Relaxed point defects in BaSnTeO6 (P312)

Each is one defect in a periodic cell, named by the atoms that it adds and removes. Nearby atoms may have rearranged, and its site needn't be the most stable one. Unless it was free, the lattice is the bulk crystal's, which may come from another functional.

O in place of one Te atom (Ba8O49Sn8Te7, charge +3, atomic moments summing to 0.9 μB), loosely relaxed in r2SCAN:
72
Lattice="-5.3519 -9.2697 0 -10.7037 0 0 0 0 -11.5556" pbc="T T T"
O -3.847 -2.835 -9.855
O -6.423 -1.747 -9.881
O -8.499 -9.16 -9.841
O -6.31 -7.454 -9.779
O -8.816 -6.472 -9.76
O -6.087 -4.377 -9.81
O -9.178 -3.071 -9.75
O -11.652 -1.979 -9.841
O -11.36 -4.747 -9.704
O -14.253 -9.107 -9.432
O -11.629 -7.933 -9.268
O -14.171 -6.268 -9.23
Sn -8.127 -1.631 -8.763
Te -7.888 -7.778 -8.661
Sn -5.481 -5.935 -8.717
Te -5.387 -2.921 -8.714
Sn -2.641 -1.568 -8.733
Sn -10.477 -6.232 -8.646
Te -10.759 -3.184 -8.637
O -11.766 -8.807 -8.277
O -14.851 -8.362 -8.306
O -13.449 -6.305 -8.113
O -7.259 -9.244 -7.616
O -4.831 -4.394 -7.554
O -12.338 -2.97 -7.581
O -9.781 -1.889 -7.557
O -4.393 -1.687 -7.645
O -9.442 -7.559 -7.501
O -6.944 -6.537 -7.471
O -6.907 -2.647 -7.516
O -13.957 -7.941 -7.43
O -10.171 -4.62 -7.444
Ba -7.975 -4.568 -5.707
Ba -2.745 -4.552 -5.669
Ba -5.286 -0.064 -5.667
Ba -0.054 -0.051 -5.646
O -13.97 -9.194 -4.025
O -8.634 -9.144 -4.023
O -11.799 -7.529 -4.034
O -6.45 -7.525 -4.009
O -14.314 -6.487 -4.019
O -8.969 -6.408 -4.021
O -5.913 -4.567 -4.029
O -11.364 -4.515 -4.008
O -9.157 -2.889 -4.013
O -3.792 -2.845 -4.028
O -6.322 -1.867 -4.029
O -11.68 -1.809 -4.004
Te -13.358 -7.745 -2.895
Te -8.03 -7.678 -2.909
Sn -10.716 -6.155 -2.925
Sn -5.322 -6.195 -2.889
Te -10.718 -3.069 -2.893
Te -5.351 -3.105 -2.901
Sn -8.025 -1.558 -2.892
Sn -2.695 -1.51 -2.895
O -12.726 -9.197 -1.782
O -7.471 -9.148 -1.77
O -14.932 -7.561 -1.775
O -9.597 -7.476 -1.794
O -12.423 -6.47 -1.78
O -7.049 -6.458 -1.782
O -10.143 -4.528 -1.775
O -4.697 -4.55 -1.792
O -6.918 -2.926 -1.797
O -12.277 -2.831 -1.762
O -9.746 -1.82 -1.775
O -4.41 -1.835 -1.784
Ba -8.062 -4.644 -0.139
Ba -2.626 -4.549 -0.109
Ba -5.239 -0.007 -0.123
Ba -0.111 -0.042 -0.113

O in place of one Te atom (Ba8O49Sn8Te7, charge +1, atomic moments summing to 0.9 μB), loosely relaxed in r2SCAN:
72
Lattice="-5.3519 -9.2697 0 -10.7037 0 0 0 0 -11.5556" pbc="T T T"
O -8.928 -6.517 -9.951
O -8.486 -9.162 -9.904
O -11.242 -4.561 -9.922
O -3.867 -2.746 -9.878
O -9.16 -2.979 -9.763
O -11.671 -1.848 -9.819
O -6.284 -7.52 -9.686
O -13.127 -6.74 -9.693
O -3.598 -5.959 -9.74
O -5.977 -4.533 -9.679
O -6.411 -1.787 -9.728
O -14.18 -9.236 -9.373
Sn -10.533 -6.118 -8.799
Te -7.947 -7.728 -8.736
Te -10.787 -3.133 -8.703
Te -5.346 -3.033 -8.659
Sn -2.685 -1.516 -8.691
Sn -8.099 -1.752 -8.568
Sn -5.291 -6.123 -8.471
O -12.447 -6.573 -8.38
O -13.865 -8.47 -8.212
O -9.66 -7.631 -7.757
O -12.4 -3.016 -7.666
O -7.385 -9.162 -7.576
O -7.233 -6.353 -7.627
O -10.169 -4.597 -7.552
O -4.443 -1.664 -7.637
O -4.66 -4.37 -7.501
O -6.884 -2.893 -7.452
O -9.865 -1.954 -7.516
O -7.85 -0.065 -7.305
O -4.421 -7.044 -6.958
Ba -13.354 -4.926 -5.871
Ba -10.682 -9.26 -5.753
Ba -15.925 -9.239 -5.783
Ba -8.037 -4.658 -5.722
O -3.703 -3.03 -4.069
O -11.534 -1.817 -4.051
O -13.903 -9.184 -3.969
O -8.637 -9.235 -4.043
O -6.434 -7.612 -3.979
O -11.785 -7.49 -4.013
O -8.947 -6.516 -4.009
O -5.972 -4.615 -3.997
O -11.225 -4.544 -4.037
O -9.012 -2.886 -4.007
O -6.2 -1.849 -4.015
O -14.302 -6.481 -3.94
Sn -2.592 -1.617 -3.015
Te -8.02 -7.79 -2.893
Sn -5.338 -6.258 -2.867
Sn -10.658 -6.174 -2.878
Te -5.276 -3.164 -2.941
Te -10.593 -3.085 -2.926
Sn -7.922 -1.537 -2.873
Te -13.321 -7.724 -2.842
O -7.426 -9.266 -1.8
O -12.635 -9.174 -1.75
O -9.602 -7.606 -1.796
O -7.064 -6.545 -1.75
O -12.383 -6.434 -1.751
O -4.724 -4.613 -1.782
O -9.978 -4.547 -1.805
O -12.166 -2.884 -1.835
O -6.8 -2.871 -1.767
O -4.256 -1.949 -1.827
O -9.658 -1.826 -1.779
O -14.904 -7.595 -1.737
Ba -7.904 -4.601 -0.054
Ba -2.636 -4.444 -0.106
Ba -5.165 -0.252 -0.103
Ba -0.072 -0.007 -0.041

O in place of one Te atom (Ba8O49Sn8Te7, charge -1, atomic moments summing to 0.8 μB), loosely relaxed in r2SCAN:
72
Lattice="-5.3519 -9.2697 0 -10.7037 0 0 0 0 -11.5556" pbc="T T T"
Ba -8.035 -4.64 -11.492
O -13.801 -9.018 -9.973
O -12.051 -7.456 -9.974
O -14.292 -6.718 -9.979
O -8.526 -9.196 -9.869
O -3.843 -2.787 -9.876
O -11.728 -1.938 -9.873
O -6.385 -7.483 -9.791
O -9.085 -6.549 -9.828
O -11.307 -4.647 -9.795
O -5.852 -4.601 -9.834
O -9.151 -2.771 -9.825
O -6.399 -1.794 -9.786
O -13.381 -7.737 -9.421
Te -7.982 -7.735 -8.719
Te -10.731 -3.138 -8.722
Te -5.377 -3.055 -8.723
Sn -2.678 -1.553 -8.66
Sn -10.745 -6.258 -8.567
Sn -5.269 -6.185 -8.572
Sn -8.072 -1.484 -8.552
O -7.267 -9.188 -7.642
O -9.532 -7.675 -7.612
O -7.139 -6.387 -7.633
O -9.98 -4.539 -7.634
O -4.642 -4.426 -7.625
O -12.349 -3.036 -7.648
O -6.962 -3.011 -7.631
O -9.914 -1.826 -7.611
O -4.474 -1.713 -7.643
O -4.304 -7.094 -7.137
O -12.02 -6.632 -7.138
O -7.775 -0.191 -7.129
Ba -10.941 -9.096 -5.856
Ba -15.777 -9.177 -5.85
Ba -13.433 -4.925 -5.849
Ba -8.031 -4.644 -5.774
O -8.729 -9.173 -4.005
O -6.477 -7.562 -3.975
O -9.003 -6.438 -3.972
O -5.99 -4.587 -3.974
O -11.335 -4.531 -3.976
O -3.759 -2.98 -4.006
O -9.099 -2.906 -3.972
O -11.606 -1.775 -4.006
O -6.28 -1.837 -3.976
O -13.972 -9.185 -3.893
O -11.831 -7.52 -3.894
O -14.345 -6.498 -3.895
Sn -2.678 -1.553 -2.975
Te -8.068 -7.738 -2.891
Te -10.692 -3.064 -2.893
Te -5.331 -3.127 -2.893
Te -13.382 -7.734 -2.767
Sn -10.724 -6.153 -2.835
Sn -5.379 -6.22 -2.836
Sn -7.99 -1.559 -2.835
O -7.451 -9.205 -1.789
O -9.625 -7.536 -1.751
O -4.727 -4.577 -1.755
O -12.27 -2.862 -1.79
O -4.368 -1.861 -1.79
O -9.737 -1.819 -1.753
O -12.725 -9.195 -1.682
O -14.977 -7.571 -1.683
O -7.114 -6.483 -1.746
O -12.447 -6.433 -1.684
O -10.085 -4.517 -1.745
O -6.893 -2.929 -1.745
Ba -2.655 -4.523 -0.004
Ba -5.264 -0.09 -0.002
Ba -0.112 -0.048 -0.004

O in place of one Te atom (Ba8O49Sn8Te7, charge -3, atomic moments summing to 0.9 μB), loosely relaxed in r2SCAN:
72
Lattice="-5.3519 -9.2697 0 -10.7037 0 0 0 0 -11.5556" pbc="T T T"
Ba -16.021 -9.267 -11.459
Ba -2.678 -4.554 -11.491
Ba -5.272 -0.108 -11.512
Ba -8.075 -4.674 -11.436
O -3.907 -6.357 -10.133
O -8.552 -9.217 -9.88
O -13.681 -9.074 -9.942
O -11.896 -7.583 -9.885
O -6.442 -7.494 -9.855
O -3.9 -2.759 -9.903
O -9.156 -2.736 -9.852
O -11.762 -1.968 -9.937
O -9.115 -6.58 -9.839
O -11.276 -4.678 -9.826
O -6.025 -4.492 -9.799
O -6.412 -1.719 -9.729
O -13.195 -7.885 -9.336
Te -10.739 -3.145 -8.775
Te -7.976 -7.745 -8.745
Te -5.427 -3.02 -8.716
Sn -2.695 -1.568 -8.686
Sn -5.237 -6.166 -8.641
Sn -10.733 -6.278 -8.527
Sn -8.102 -1.454 -8.497
O -7.226 -9.212 -7.696
O -7.169 -6.365 -7.707
O -9.911 -4.497 -7.697
O -4.67 -4.373 -7.651
O -12.379 -3.095 -7.722
O -10.012 -1.788 -7.674
O -9.486 -7.711 -7.603
O -6.99 -2.987 -7.594
O -4.475 -1.685 -7.644
O -4.418 -6.984 -7.087
O -11.873 -6.584 -7.014
O -7.855 -0.285 -6.991
Ba -13.493 -5.034 -5.955
Ba -15.705 -9.09 -5.936
Ba -11.018 -9.047 -5.93
Ba -8.005 -4.7 -5.833
O -8.714 -9.174 -3.98
O -6.462 -7.555 -3.966
O -11.333 -4.557 -3.975
O -5.989 -4.583 -3.973
O -3.752 -2.976 -4.009
O -9.084 -2.943 -3.966
O -11.589 -1.785 -4.012
O -6.277 -1.83 -3.967
O -13.972 -9.191 -3.875
O -11.812 -7.559 -3.858
O -14.32 -6.503 -3.879
O -8.981 -6.443 -3.949
Sn -2.656 -1.558 -2.969
Te -8.043 -7.747 -2.869
Te -10.693 -3.084 -2.901
Te -5.32 -3.12 -2.897
Sn -10.712 -6.166 -2.829
Sn -5.365 -6.214 -2.835
Sn -7.994 -1.577 -2.838
Te -13.374 -7.748 -2.748
O -7.397 -9.21 -1.776
O -4.708 -4.571 -1.767
O -12.273 -2.894 -1.809
O -4.36 -1.853 -1.794
O -9.743 -1.83 -1.758
O -12.745 -9.217 -1.658
O -14.977 -7.577 -1.687
O -9.604 -7.545 -1.732
O -12.432 -6.453 -1.666
O -7.098 -6.473 -1.736
O -10.075 -4.53 -1.745
O -6.884 -2.938 -1.741

O in place of one Te atom (Ba8O49Sn8Te7, charge -5, atomic moments summing to 0.9 μB), loosely relaxed in r2SCAN:
72
Lattice="-5.3519 -9.2697 0 -10.7037 0 0 0 0 -11.5556" pbc="T T T"
Ba -10.749 -9.223 -11.394
Ba -5.398 -9.041 -11.447
Ba -8.056 -4.61 -11.389
Ba -13.365 -4.946 -11.333
O -8.167 -0.056 -10.856
O -11.605 -7.18 -10.317
O -4.05 -6.519 -10.179
O -3.831 -2.732 -9.882
O -8.574 -9.14 -9.812
O -6.462 -7.483 -9.759
O -11.274 -4.497 -9.84
O -11.597 -1.777 -9.76
O -8.936 -6.401 -9.734
O -6.036 -4.423 -9.735
O -9.057 -2.87 -9.621
O -6.372 -1.663 -9.573
O -8.811 -0.076 -9.642
Te -7.973 -7.666 -8.66
Sn -10.845 -6.33 -8.722
Te -10.724 -3.136 -8.656
Te -5.336 -3.01 -8.67
Sn -2.649 -1.499 -8.677
Sn -5.165 -6.19 -8.623
Sn -8.045 -1.553 -8.309
O -4.518 -4.382 -7.69
O -12.392 -3.026 -7.659
O -7.261 -9.162 -7.599
O -9.512 -7.632 -7.594
O -7.091 -6.352 -7.588
O -10.076 -4.596 -7.61
O -4.402 -1.677 -7.588
O -6.844 -3.026 -7.451
O -9.926 -1.927 -7.434
O -11.933 -6.69 -7.142
O -4.412 -6.953 -6.986
O -7.838 -0.358 -6.813
Ba -10.963 -9.015 -5.968
Ba -13.375 -5.078 -6.008
Ba -15.742 -9.067 -5.944
Ba -8.114 -4.676 -5.859
O -8.703 -9.176 -3.984
O -6.457 -7.552 -3.957
O -11.826 -7.467 -3.977
O -8.964 -6.437 -3.974
O -6.039 -4.553 -3.957
O -11.298 -4.509 -3.992
O -3.765 -2.975 -3.989
O -9.102 -2.889 -3.964
O -11.611 -1.753 -3.973
O -6.287 -1.814 -3.983
O -14.025 -9.154 -3.905
O -14.347 -6.453 -3.934
Te -8.044 -7.746 -2.876
Sn -5.371 -6.175 -2.852
Sn -10.695 -6.135 -2.866
Te -5.342 -3.09 -2.884
Te -10.695 -3.046 -2.872
Sn -2.681 -1.567 -2.922
Sn -8 -1.527 -2.859
Te -13.368 -7.701 -2.841
O -12.642 -9.15 -1.809
O -7.416 -9.199 -1.776
O -9.617 -7.531 -1.775
O -12.43 -6.403 -1.783
O -10.038 -4.511 -1.768
O -4.729 -4.545 -1.759
O -12.279 -2.912 -1.783
O -4.408 -1.797 -1.803
O -14.938 -7.525 -1.737
O -7.096 -6.48 -1.732
O -6.917 -2.899 -1.747
O -9.74 -1.783 -1.745

O in place of one Sn atom (Ba8O49Sn7Te8, charge +2, atomic moments summing to 1.6 μB), loosely relaxed in r2SCAN:
72
Lattice="-5.3519 -9.2697 0 -10.7037 0 0 0 0 -11.5556" pbc="T T T"
O -8.637 -9.259 -9.875
O -5.991 -4.37 -9.928
O -11.786 -7.444 -9.766
O -8.997 -6.508 -9.784
O -11.269 -4.448 -9.795
O -3.704 -2.892 -9.823
O -9.052 -2.818 -9.804
O -6.224 -1.781 -9.807
O -13.95 -9.103 -9.742
O -6.431 -7.409 -9.657
O -11.54 -1.712 -9.728
O -14.315 -6.358 -9.55
Te -8.289 -7.867 -8.692
O -6.023 -6.518 -8.727
Te -5.271 -3.054 -8.705
Te -10.591 -3.026 -8.663
Sn -2.583 -1.628 -8.69
Sn -7.941 -1.5 -8.669
Te -13.323 -7.682 -8.602
Sn -10.756 -6.06 -8.645
O -6.994 -6.445 -7.777
O -4.661 -4.565 -7.72
O -7.425 -9.131 -7.6
O -9.946 -4.515 -7.6
O -6.823 -2.887 -7.576
O -4.31 -1.798 -7.581
O -12.663 -9.15 -7.534
O -9.658 -7.489 -7.493
O -12.38 -6.43 -7.475
O -12.165 -2.891 -7.535
O -9.632 -1.809 -7.521
O -14.83 -7.655 -7.41
Ba -2.741 -4.62 -5.738
Ba -8.007 -4.521 -5.695
Ba -10.75 -0.107 -5.678
Ba -5.341 -0.088 -5.674
O -14.065 -9.196 -3.98
O -8.603 -9.187 -4.014
O -11.82 -7.624 -3.987
O -6.429 -7.522 -4.014
O -14.309 -6.455 -3.982
O -8.961 -6.469 -4.028
O -11.364 -4.6 -4.023
O -5.963 -4.544 -4.006
O -9.197 -2.918 -4.013
O -3.823 -2.855 -4.007
O -11.707 -1.882 -3.999
O -6.375 -1.858 -4.007
Te -13.4 -7.75 -2.878
Te -7.997 -7.726 -2.9
Sn -10.706 -6.238 -2.931
Sn -5.341 -6.164 -2.884
Te -10.766 -3.149 -2.894
Te -5.376 -3.082 -2.879
Sn -8.09 -1.578 -2.888
Sn -2.7 -1.546 -2.853
O -7.363 -9.183 -1.778
O -9.572 -7.552 -1.796
O -12.392 -6.542 -1.754
O -7.069 -6.453 -1.777
O -10.13 -4.6 -1.799
O -4.732 -4.523 -1.772
O -12.328 -2.951 -1.769
O -6.958 -2.916 -1.777
O -9.8 -1.902 -1.768
O -4.455 -1.782 -1.782
O -12.865 -9.23 -1.742
O -14.95 -7.497 -1.742
Ba -10.794 -9.211 -0.11
Ba -8.131 -4.613 -0.105
Ba -10.574 -0.06 -0.09
Ba -13.408 -4.727 -0.029

O in place of one Sn atom (Ba8O49Sn7Te8, charge -4), loosely relaxed in r2SCAN:
72
Lattice="-5.3519 -9.2697 0 -10.7037 0 0 0 0 -11.5556" pbc="T T T"
Ba -8.181 -4.739 -11.491
Ba -16.004 -9.201 -11.369
Ba -2.958 -4.684 -11.408
Ba -5.254 -0.047 -11.409
O -5.675 -5.216 -10.825
O -6.08 -3.867 -10.405
O -11.145 -4.628 -9.848
O -9.142 -2.768 -9.813
O -3.824 -2.777 -9.807
O -11.714 -1.893 -9.798
O -13.904 -6.364 -9.675
O -8.712 -9.179 -9.573
O -14.02 -9.064 -9.624
O -11.591 -7.699 -9.582
O -8.696 -6.442 -9.576
O -6.303 -1.578 -9.611
O -6.334 -7.983 -9.505
Te -10.7 -3.122 -8.705
Te -5.429 -3.069 -8.693
Sn -10.516 -6.24 -8.629
Sn -2.709 -1.599 -8.599
Sn -8.083 -1.445 -8.589
Te -13.293 -7.607 -8.494
Te -7.805 -7.802 -8.436
O -4.965 -4.56 -7.752
O -9.931 -4.499 -7.605
O -12.319 -3.119 -7.645
O -7.067 -2.914 -7.596
O -9.884 -1.77 -7.573
O -4.451 -1.897 -7.485
O -12.728 -9.195 -7.419
O -9.479 -7.528 -7.417
O -12.109 -6.457 -7.396
O -2.151 -0.157 -7.315
O -14.559 -7.308 -7.169
O -6.96 -6.837 -7.093
Ba -3.051 -4.873 -6.077
Ba -5.324 -8.928 -5.957
Ba -10.637 -9.243 -5.858
Ba -7.89 -4.807 -5.936
O -5.968 -4.57 -4.064
O -3.814 -2.837 -4.106
O -6.357 -1.814 -4.051
O -8.702 -9.151 -3.961
O -11.839 -7.614 -3.959
O -14.375 -6.522 -3.975
O -9.022 -6.457 -3.981
O -11.44 -4.559 -4.031
O -9.161 -2.973 -4.015
O -11.649 -1.759 -4.008
O -14.078 -9.214 -3.948
O -6.485 -7.539 -3.936
Te -5.364 -3.078 -2.976
Sn -10.78 -6.178 -2.913
Te -10.764 -3.104 -2.94
Sn -8.078 -1.599 -2.897
Sn -2.689 -1.54 -2.922
Te -13.419 -7.773 -2.848
Te -8.072 -7.71 -2.849
Sn -5.375 -6.172 -2.845
O -4.635 -4.505 -1.925
O -6.941 -2.977 -1.854
O -12.483 -6.476 -1.766
O -7.121 -6.428 -1.764
O -10.139 -4.558 -1.824
O -12.343 -2.93 -1.824
O -9.804 -1.86 -1.79
O -4.45 -1.796 -1.848
O -12.789 -9.236 -1.741
O -7.457 -9.176 -1.738
O -14.985 -7.539 -1.726
O -9.644 -7.496 -1.735

O in place of one Sn atom (Ba8O49Sn7Te8, charge +1, atomic moments summing to 2.6 μB), loosely relaxed in r2SCAN:
72
Lattice="-5.3519 -9.2697 0 -10.7037 0 0 0 0 -11.5556" pbc="T T T"
O -5.945 -4.446 -9.93
O -3.747 -2.835 -9.882
O -8.609 -9.213 -9.848
O -9 -6.502 -9.764
O -11.312 -4.488 -9.785
O -9.101 -2.848 -9.807
O -6.275 -1.77 -9.825
O -13.978 -9.149 -9.738
O -11.796 -7.508 -9.744
O -14.229 -6.42 -9.654
O -11.593 -1.745 -9.738
O -6.433 -7.452 -9.627
Te -5.325 -3.086 -8.774
Te -8.204 -7.822 -8.658
O -5.947 -6.513 -8.67
Te -10.641 -3.05 -8.668
Sn -2.642 -1.613 -8.685
Sn -7.973 -1.529 -8.669
Te -13.353 -7.725 -8.58
Sn -10.753 -6.11 -8.65
O -6.989 -6.482 -7.688
O -4.593 -4.487 -7.71
O -7.471 -9.177 -7.551
O -10 -4.528 -7.59
O -6.876 -2.94 -7.618
O -4.375 -1.848 -7.593
O -12.685 -9.199 -7.518
O -9.614 -7.471 -7.472
O -12.375 -6.464 -7.47
O -12.217 -2.901 -7.545
O -9.68 -1.827 -7.529
O -14.851 -7.602 -7.433
Ba -2.72 -4.654 -5.764
Ba -8.024 -4.532 -5.737
Ba -5.338 -0.067 -5.721
Ba -10.713 -0.047 -5.74
O -14.028 -9.185 -3.988
O -8.635 -9.168 -3.995
O -11.798 -7.584 -3.987
O -6.437 -7.533 -4.005
O -14.309 -6.459 -3.99
O -8.953 -6.443 -4.006
O -11.353 -4.568 -4.011
O -5.958 -4.551 -4.026
O -9.177 -2.898 -4.01
O -3.809 -2.859 -4.022
O -6.359 -1.854 -4.028
O -11.685 -1.837 -3.992
Te -13.378 -7.736 -2.882
Te -8.005 -7.716 -2.887
Sn -10.697 -6.198 -2.908
Sn -5.339 -6.173 -2.893
Te -10.747 -3.112 -2.89
Te -5.369 -3.085 -2.903
Sn -8.064 -1.562 -2.89
Sn -2.695 -1.536 -2.868
O -12.808 -9.209 -1.757
O -7.382 -9.175 -1.768
O -14.94 -7.512 -1.757
O -9.577 -7.526 -1.777
O -12.404 -6.496 -1.763
O -7.057 -6.451 -1.77
O -10.1 -4.559 -1.79
O -4.726 -4.528 -1.796
O -12.314 -2.924 -1.772
O -6.948 -2.92 -1.794
O -9.784 -1.851 -1.773
O -4.447 -1.794 -1.796
Ba -10.753 -9.234 -0.058
Ba -2.731 -4.677 -0.012
Ba -8.064 -4.626 -0.039
Ba -10.603 -0.03 -0.037

O in place of one Sn atom (Ba8O49Sn7Te8, charge -1, atomic moments summing to 0.9 μB), loosely relaxed in r2SCAN:
72
Lattice="-5.3519 -9.2697 0 -10.7037 0 0 0 0 -11.5556" pbc="T T T"
Ba -7.914 -4.639 -11.54
Ba -2.723 -4.576 -11.484
Ba -10.594 -0.051 -11.539
Ba -5.507 -0.097 -11.542
O -6.729 -7.687 -10.323
O -9.102 -6.474 -10.004
O -13.872 -9.196 -9.818
O -11.716 -7.564 -9.755
O -9.175 -2.885 -9.81
O -11.755 -1.879 -9.841
O -3.533 -0.018 -9.805
O -14.121 -6.44 -9.709
O -11.382 -4.543 -9.739
O -6.307 -2.051 -9.704
O -3.828 -3.076 -9.512
O -6.153 -4.65 -9.394
Te -8.006 -7.753 -9.026
Sn -10.632 -6.155 -8.683
O -5.856 -5.878 -8.713
Te -10.743 -3.06 -8.68
Sn -8.038 -1.558 -8.666
Sn -2.728 -1.535 -8.66
Te -13.29 -7.735 -8.641
Te -5.366 -3.081 -8.312
O -7.033 -6.276 -7.977
O -7.275 -9.091 -7.805
O -12.678 -9.222 -7.566
O -9.35 -7.403 -7.633
O -10.029 -4.485 -7.58
O -9.82 -1.733 -7.629
O -14.788 -7.583 -7.525
O -12.239 -6.555 -7.47
O -12.279 -2.84 -7.517
O -4.439 -1.589 -7.506
O -7.029 -2.756 -7.356
O -4.855 -4.24 -6.998
Ba -5.402 -9.213 -5.862
Ba -10.671 -9.046 -5.808
Ba -7.9 -4.753 -5.827
Ba -13.361 -4.736 -5.831
O -8.598 -9.238 -4.055
O -6.496 -7.469 -4.064
O -9.057 -6.541 -4.056
O -14.051 -9.156 -4.021
O -11.878 -7.504 -3.995
O -14.386 -6.423 -3.989
O -11.307 -4.576 -3.994
O -9.058 -2.96 -4.028
O -3.727 -2.962 -3.953
O -11.582 -1.846 -4.021
O -6.215 -1.734 -3.978
O -6.022 -4.483 -3.944
Sn -8.005 -1.527 -2.955
Te -8.05 -7.758 -2.927
Te -13.444 -7.698 -2.887
Sn -10.727 -6.21 -2.857
Sn -5.409 -6.143 -2.881
Te -10.642 -3.129 -2.912
Te -5.316 -3.047 -2.867
Sn -2.603 -1.575 -2.902
O -12.828 -9.157 -1.788
O -7.326 -9.179 -1.843
O -9.64 -7.644 -1.823
O -15.019 -7.516 -1.783
O -12.478 -6.442 -1.759
O -7.169 -6.427 -1.842
O -10.011 -4.587 -1.788
O -12.209 -2.932 -1.785
O -9.701 -1.857 -1.814
O -4.784 -4.533 -1.721
O -6.88 -2.797 -1.748
O -4.317 -1.823 -1.744

O in place of one Sn atom (Ba8O49Sn7Te8, charge -3, atomic moments summing to 0.9 μB), loosely relaxed in r2SCAN:
72
Lattice="-5.3519 -9.2697 0 -10.7037 0 0 0 0 -11.5556" pbc="T T T"
Ba -8.268 -4.669 -11.546
Ba -2.704 -4.606 -11.417
Ba -10.658 -0.05 -11.447
Ba -5.335 -0.018 -11.443
O -5.601 -4.917 -10.716
O -11.115 -4.625 -9.878
O -9.157 -2.743 -9.871
O -11.781 -1.993 -9.876
O -6.415 -7.88 -9.794
O -14.001 -9.038 -9.727
O -11.645 -7.613 -9.689
O -8.785 -6.502 -9.745
O -13.966 -6.264 -9.666
O -6.323 -4.5 -9.663
O -6.315 -1.832 -9.694
O -3.368 -0.007 -9.686
O -3.908 -3.011 -9.611
Sn -10.502 -6.244 -8.674
Te -10.694 -3.12 -8.724
Sn -8.097 -1.415 -8.665
Te -7.809 -7.818 -8.61
Te -13.306 -7.571 -8.568
Sn -2.715 -1.632 -8.634
Te -5.435 -3.027 -8.421
O -12.654 -9.176 -7.567
O -9.89 -4.494 -7.648
O -12.296 -3.106 -7.641
O -9.897 -1.727 -7.648
O -9.465 -7.598 -7.543
O -7.115 -2.787 -7.496
O -4.448 -1.719 -7.453
O -2.025 -0.134 -7.494
O -12.086 -6.472 -7.436
O -6.972 -6.786 -7.324
O -5.03 -4.372 -7.262
O -14.548 -7.363 -7.21
Ba -5.345 -8.921 -5.959
Ba -2.895 -4.903 -5.97
Ba -7.783 -4.852 -5.947
Ba -10.71 -9.109 -5.829
O -14.064 -9.217 -3.962
O -8.694 -9.165 -3.985
O -11.892 -7.563 -3.977
O -6.51 -7.488 -3.962
O -9.055 -6.473 -4.009
O -11.429 -4.547 -4.035
O -5.979 -4.549 -3.967
O -9.12 -2.99 -4.022
O -3.766 -2.911 -4.012
O -11.62 -1.757 -4.024
O -6.281 -1.801 -3.989
O -14.405 -6.506 -3.948
Te -10.73 -3.096 -2.961
Te -8.087 -7.709 -2.869
Sn -10.795 -6.18 -2.918
Te -5.327 -3.084 -2.89
Sn -8.038 -1.6 -2.912
Sn -2.661 -1.532 -2.923
Te -13.45 -7.768 -2.84
Sn -5.396 -6.171 -2.807
O -7.428 -9.156 -1.773
O -9.671 -7.522 -1.768
O -12.498 -6.476 -1.758
O -7.167 -6.41 -1.763
O -10.155 -4.569 -1.825
O -4.675 -4.534 -1.785
O -12.284 -2.896 -1.818
O -6.911 -2.93 -1.776
O -9.751 -1.89 -1.795
O -4.386 -1.809 -1.781
O -12.795 -9.222 -1.748
O -15.017 -7.568 -1.722

O in place of one Sn atom (Ba8O49Sn7Te8, charge +3, atomic moments summing to 0.8 μB), loosely relaxed in r2SCAN:
72
Lattice="-5.3519 -9.2697 0 -10.7037 0 0 0 0 -11.5556" pbc="T T T"
O -6.515 -7.54 -9.983
O -8.702 -9.202 -9.866
O -11.643 -7.509 -9.862
O -9.006 -6.434 -9.93
O -13.827 -9.204 -9.792
O -9.214 -2.929 -9.795
O -11.741 -1.823 -9.827
O -11.465 -4.521 -9.716
O -3.857 -2.988 -9.67
O -6.35 -1.97 -9.738
O -6.298 -4.639 -9.468
O -14.517 -6.615 -9.233
Te -8.07 -7.714 -8.853
Te -13.003 -7.942 -8.669
Sn -10.607 -6.053 -8.703
O -6.039 -5.773 -8.685
Te -10.788 -3.033 -8.669
Sn -2.704 -1.514 -8.676
Sn -8.079 -1.693 -8.636
Te -5.364 -3.049 -8.492
O -14.907 -7.29 -8.098
O -7.156 -6.113 -7.893
O -7.357 -9.048 -7.682
O -9.492 -7.406 -7.603
O -9.832 -1.713 -7.618
O -12.32 -6.599 -7.543
O -10.103 -4.455 -7.542
O -12.313 -2.802 -7.514
O -4.396 -1.749 -7.487
O -7.335 -0.067 -7.479
O -4.733 -4.486 -7.377
O -6.941 -2.89 -7.415
Ba -13.255 -4.636 -5.679
Ba -0.098 -0.061 -5.675
Ba -10.593 -9.149 -5.644
Ba -8.072 -4.688 -5.649
O -14.053 -9.159 -4.002
O -8.528 -9.249 -4.039
O -11.872 -7.507 -4.011
O -6.472 -7.49 -4.039
O -9.04 -6.581 -4.044
O -14.379 -6.433 -4.018
O -11.225 -4.584 -4.019
O -6.009 -4.494 -3.979
O -9.056 -2.905 -4.01
O -3.733 -2.939 -3.994
O -11.589 -1.889 -4.011
O -6.217 -1.745 -3.981
Te -8.019 -7.765 -2.899
Te -13.435 -7.688 -2.893
Sn -10.709 -6.236 -2.864
Sn -5.394 -6.148 -2.893
Te -10.618 -3.139 -2.897
Te -5.314 -3.066 -2.889
Sn -2.599 -1.588 -2.894
Sn -7.984 -1.508 -2.927
O -7.339 -9.2 -1.797
O -12.817 -9.137 -1.775
O -9.617 -7.647 -1.809
O -14.991 -7.491 -1.765
O -12.464 -6.425 -1.782
O -7.134 -6.449 -1.807
O -10.035 -4.606 -1.782
O -12.186 -2.925 -1.78
O -9.672 -1.891 -1.772
O -4.284 -1.88 -1.752
O -4.774 -4.542 -1.749
O -6.849 -2.778 -1.745
Ba -8.003 -4.561 -0.142
Ba -2.669 -4.519 -0.114
Ba -10.629 -0.098 -0.114
Ba -5.403 -0.146 -0.144
